Relaxed crystal structures

SrCo2GeN (Cmcm), relaxed in r2SCAN:
{"group": "Cmcm", "cell": {"a": 3.903, "b": 10.909, "c": 6.893}, "sites": [["Sr", "4c", 0, 0.4492, 0.25], ["Co", "8f", 0, 0.1575, 0.0577], ["Ge", "4c", 0, 0.728, 0.25], ["N", "4a", 0, 0, 0]]}

Co2Al2Ge (P-3m1), relaxed in r2SCAN:
{"group": "P-3m1", "cell": {"a": 3.943, "c": 4.901}, "sites": [["Ge", "1a", 0, 0, 0], ["Co", "2d", "1/3", "2/3", 0.1413], ["Al", "2d", "1/3", "2/3", 0.641]]}

Co2Al2Ge (P3m1), relaxed in r2SCAN:
{"group": "P3m1", "cell": {"a": 3.973, "c": 4.794}, "sites": [["Al", "1a", 0, 0, 0], ["Co", "1b", "1/3", "2/3", 0.1554], ["Co", "1c", "2/3", "1/3", 0.8589], ["Al", "1b", "1/3", "2/3", 0.6549], ["Ge", "1c", "2/3", "1/3", 0.3607]]}

Co4Be3Ge (Im-3m), relaxed in r2SCAN:
{"group": "Im-3m", "cell": {"a": 5.306}, "sites": [["Ge", "2a", 0, 0, 0], ["Be", "6b", 0, 0.5, 0.5], ["Co", "8c", 0.25, 0.25, 0.25]]}

Mg3Co2Ge (Fd-3m), relaxed in r2SCAN:
{"group": "Fd-3m", "origin": 2, "cell": {"a": 11.448}, "sites": [["Mg", "48f", 0.4286, 0.125, 0.125], ["Co", "32e", 0.2032, 0.2032, 0.2032], ["Ge", "16c", 0, 0, 0]]}

Co4Be5Ge (R-3m), relaxed in r2SCAN:
{"group": "R-3m", "cell": {"a": 3.729, "c": 22.881}, "sites": [["Ge", "3a", 0, 0, 0], ["Co", "6c", 0, 0, 0.1058], ["Be", "6c", 0, 0, 0.2021], ["Co", "6c", 0, 0, 0.2972], ["Be", "6c", 0, 0, 0.4029], ["Be", "3b", 0, 0, 0.5]]}

Co6Ru2Al17Ge3 (Amm2), relaxed in r2SCAN:
{"group": "Amm2", "cell": {"a": 7.613, "b": 7.705, "c": 13.287}, "sites": [["Co", "2b", 0.5, 0, 0.3333], ["Co", "2a", 0, 0, 0.6667], ["Co", "2a", 0, 0, 0.1313], ["Ru", "4d", 0, 0.1961, 0.9349], ["Co", "2b", 0.5, 0, 0.8716], ["Co", "4e", 0.5, 0.1909, 0.0646], ["Al", "4c", 0.2548, 0, 0.0013], ["Ge", "2a", 0, 0, 0.4819], ["Ge", "4d", 0, 0.7168, 0.7562], ["Al", "2b", 0.5, 0, 0.5306], ["Al", "4e", 0.5, 0.7952, 0.7346], ["Al", "4c", 0.313, 0, 0.1954], ["Al", "8f", 0.3192, 0.2902, 0.903], ["Al", "4c", 0.1948, 0, 0.8056], ["Al", "8f", 0.1967, 0.2927, 0.0977]]}

Co8Al12Ge3Si (R-3m), relaxed in r2SCAN:
{"group": "R-3m", "cell": {"a": 7.562, "c": 18.712}, "sites": [["Si", "3a", 0, 0, 0], ["Ge", "9d", 0.5, 0, 0.5], ["Co", "6c", 0, 0, 0.2203], ["Co", "18h", 0.1239, 0.8761, 0.0922], ["Al", "18h", 0.2019, 0.7981, 0.2262], ["Al", "18h", 0.8005, 0.1995, 0.0246]]}

FeCo7Al17Ge3 (Amm2), relaxed in r2SCAN:
{"group": "Amm2", "cell": {"a": 7.51, "b": 7.656, "c": 13.242}, "sites": [["Co", "2b", 0.5, 0, 0.3333], ["Co", "2a", 0, 0, 0.6667], ["Fe", "2a", 0, 0, 0.1313], ["Co", "4d", 0, 0.1967, 0.9341], ["Co", "2b", 0.5, 0, 0.8737], ["Co", "4e", 0.5, 0.1919, 0.0632], ["Al", "4c", 0.2466, 0, 0.0005], ["Ge", "2a", 0, 0, 0.4797], ["Ge", "4d", 0, 0.7177, 0.761], ["Al", "2b", 0.5, 0, 0.5314], ["Al", "4e", 0.5, 0.7963, 0.7348], ["Al", "4c", 0.3116, 0, 0.1947], ["Al", "8f", 0.3122, 0.292, 0.903], ["Al", "4c", 0.1929, 0, 0.806], ["Al", "8f", 0.1912, 0.2887, 0.0974]]}
